Relaxed structures: F-43m ZnTe(110) on P2/c ScTaO4(110)

3 cells of ZnTe(110) on 2 of ScTaO4(110), with [1-1-2] along [1-10]; the film is strained by +0.0% and −3.3% in the plane and +1.4% along its normal. The learned potential PET-MAD placed the film on the substrate, for up to three pairs of terminations. DFT then relaxed up to 6 Å on each side of the interface, with the rest of the substrate held and the rest of the film rigid, and the same atoms of each slab alone.

The interface (80 O, 20 Sc, 20 Ta, 27 Te and 27 Zn atoms), relaxed in r2SCAN+rVV10:
174
Lattice="-0.1221 7.4342 0 -10.2169 0 0 0 0 51.2" pbc="T T F"
O -8.853 0.898 6.567
O -3.745 0.898 6.567
O -8.394 4.347 6.63
O -3.286 4.347 6.63
Sc -8.621 6.354 7.2
Sc -3.513 6.354 7.2
Ta -8.872 2.64 7.31
Ta -3.764 2.64 7.31
O -5.492 3.022 7.723
O -0.383 3.022 7.723
O -6.865 6.916 7.821
O -1.757 6.916 7.821
O -7.984 2.359 8.945
O -2.876 2.359 8.945
O -9.606 6.033 8.958
O -4.498 6.033 8.958
Ta -6.19 6.923 9.546
Ta -1.082 6.923 9.546
Sc -6.192 3.192 9.594
Sc -1.083 3.192 9.594
O -5.337 1.213 9.794
O -0.229 1.213 9.794
O -7.102 5.03 9.829
O -1.994 5.03 9.829
O -9.549 3.717 10.646
O -4.441 3.717 10.646
O -7.835 7.325 10.599
O -2.727 7.325 10.599
Sc -8.721 1.682 10.86
Sc -3.613 1.682 10.86
Ta -8.745 5.409 10.861
Ta -3.637 5.409 10.861
O -5.266 6.382 11.391
O -0.158 6.382 11.391
O -6.998 2.675 11.514
O -1.889 2.675 11.514
O -7.994 5.328 12.588
O -2.885 5.328 12.588
O -9.679 1.627 12.688
O -4.571 1.627 12.688
Ta -6.202 2.616 13.224
Ta -1.094 2.616 13.224
Sc -6.263 6.332 13.225
Sc -1.155 6.332 13.225
O -5.439 4.335 13.429
O -0.331 4.335 13.429
O -7.125 0.713 13.462
O -2.017 0.713 13.462
O -7.834 2.98 14.288
O -2.725 2.98 14.288
O -9.642 6.793 14.32
O -4.533 6.793 14.32
Ta -8.757 1.078 14.525
Ta -3.648 1.078 14.525
Sc -8.818 4.796 14.524
Sc -3.709 4.796 14.524
O -5.28 2.066 15.061
O -0.171 2.066 15.061
O -7.087 5.8 15.161
O -1.979 5.8 15.161
O -7.994 0.995 16.254
O -2.885 0.995 16.254
O -9.802 4.729 16.354
O -4.693 4.729 16.354
Sc -6.263 1.999 16.891
Sc -1.155 1.999 16.891
Ta -6.324 5.717 16.89
Ta -1.216 5.717 16.89
O -5.439 0.002 17.095
O -0.331 0.002 17.095
O -7.247 3.815 17.128
O -2.139 3.815 17.128
O -9.642 2.46 17.986
O -4.533 2.46 17.986
O -7.956 6.082 17.953
O -2.848 6.082 17.953
Sc -8.818 0.463 18.19
Sc -3.709 0.463 18.19
Ta -8.879 4.179 18.191
Ta -3.77 4.179 18.191
O -5.402 5.168 18.727
O -0.293 5.168 18.727
O -7.087 1.467 18.826
O -1.979 1.467 18.826
O -8.088 4.122 19.903
O -2.979 4.109 19.899
O -9.819 0.387 20.025
O -4.696 0.406 20.03
Sc -1.25 5.104 20.549
Ta -6.345 1.366 20.556
Ta -1.21 1.38 20.551
Sc -6.367 5.118 20.555
O -0.423 3.081 20.742
O -5.564 3.072 20.768
O -7.388 6.893 20.793
O -2.252 6.895 20.819
O -7.984 1.738 21.574
O -2.851 1.752 21.608
O -4.635 5.566 21.627
O -9.779 5.56 21.686
Sc -8.882 3.566 21.811
Sc -3.8 3.576 21.795
Ta -9.009 7.289 21.897
Ta -3.896 7.288 21.857
O -5.472 0.733 22.448
O -0.331 0.807 22.457
O -7.138 4.526 22.5
O -2.049 4.454 22.463
O -9.689 3.523 23.622
O -4.623 3.614 23.618
O -8.231 7.228 23.572
O -3.231 7.306 23.6
Ta -1.039 4.355 24.04
Ta -6.293 4.083 24.113
Sc -6.41 0.471 24.231
Sc -1.378 0.484 24.216
O -7.011 2.39 24.463
O -0.818 6.133 24.542
O -6.108 5.848 24.99
O -1.823 3.087 25.146
Te -5.085 2.78 26.917
Te -8.762 5.079 26.865
Zn -2.505 2.866 26.983
Zn -6.147 5.258 26.962
Te -1.728 0.38 27.132
Zn -9.59 7.369 27.587
Zn -5.831 1.669 29.145
Te -5.25 6.554 29.077
Te -8.446 1.608 29.239
Zn -9.36 4.084 29.175
Te -1.742 4.078 29.181
Zn -2.662 6.499 29.254
Zn -2.525 2.84 31.348
Zn -5.967 5.339 31.318
Zn -9.292 0.342 31.376
Te -1.687 0.355 31.367
Te -5.12 2.849 31.369
Te -8.568 5.298 31.361
Te -8.514 1.591 33.535
Zn -5.913 1.596 33.534
Zn -9.359 4.074 33.534
Te -1.743 4.069 33.535
Te -5.189 6.547 33.535
Zn -2.589 6.552 33.534
Zn -9.298 0.357 35.717
Te -1.682 0.352 35.717
Te -5.128 2.83 35.717
Zn -2.528 2.835 35.717
Te -8.575 5.308 35.717
Zn -5.974 5.313 35.717
Te -8.514 1.591 37.899
Zn -5.913 1.596 37.899
Zn -9.359 4.074 37.899
Te -1.743 4.069 37.899
Te -5.189 6.547 37.899
Zn -2.589 6.552 37.899
Zn -9.308 0.35 40.047
Zn -2.538 2.828 40.047
Zn -5.984 5.306 40.047
Te -1.696 0.339 40.096
Te -5.143 2.817 40.096
Te -8.589 5.295 40.096
Te -8.517 1.601 42.217
Te -1.746 4.079 42.217
Te -5.193 6.557 42.217
Zn -5.908 1.622 42.344
Zn -9.355 4.1 42.344
Zn -2.584 6.578 42.344
Zn -2.798 2.445 43.9
Zn -6.245 4.923 43.9
Zn -9.691 7.401 43.9
Te -1.788 0.208 44.646
Te -5.235 2.686 44.646
Te -8.681 5.164 44.646

The strained slab of F-43m ZnTe(110) alone (27 Te and 27 Zn atoms), relaxed in r2SCAN+rVV10:
54
Lattice="-0.1221 7.4342 0 -10.2169 0 0 0 0 32" pbc="T T F"
Te -1.747 0.203 7.07
Te -5.194 2.682 7.069
Te -8.641 5.159 7.07
Zn -2.758 2.438 7.819
Zn -6.206 4.916 7.819
Zn -9.651 7.394 7.82
Zn -5.868 1.619 9.373
Zn -9.313 4.096 9.374
Zn -2.542 6.573 9.373
Te -8.477 1.597 9.501
Te -1.704 4.074 9.502
Te -5.151 6.553 9.501
Te -1.654 0.337 11.619
Te -5.1 2.814 11.619
Te -8.546 5.294 11.62
Zn -9.266 0.347 11.671
Zn -2.495 2.824 11.672
Zn -5.941 5.302 11.672
Te -8.469 1.592 13.819
Zn -5.869 1.597 13.819
Zn -9.315 4.075 13.819
Te -1.699 4.07 13.819
Te -5.145 6.548 13.819
Zn -2.545 6.553 13.819
Zn -9.254 0.358 16.001
Te -1.638 0.353 16.001
Te -5.084 2.831 16.001
Zn -2.484 2.836 16.001
Te -8.53 5.309 16.001
Zn -5.93 5.314 16.001
Te -8.469 1.592 18.183
Zn -5.869 1.597 18.183
Zn -9.315 4.075 18.183
Te -1.699 4.07 18.183
Te -5.145 6.548 18.183
Zn -2.545 6.553 18.183
Zn -9.264 0.35 20.331
Zn -2.493 2.829 20.331
Zn -5.94 5.307 20.331
Te -1.652 0.34 20.381
Te -5.098 2.818 20.381
Te -8.545 5.296 20.381
Te -8.473 1.602 22.502
Te -1.702 4.08 22.502
Te -5.149 6.558 22.502
Zn -5.864 1.623 22.629
Zn -9.31 4.101 22.629
Zn -2.54 6.579 22.629
Zn -2.754 2.445 24.184
Zn -6.2 4.923 24.184
Zn -9.647 7.402 24.184
Te -1.744 0.209 24.93
Te -5.19 2.687 24.93
Te -8.637 5.165 24.93
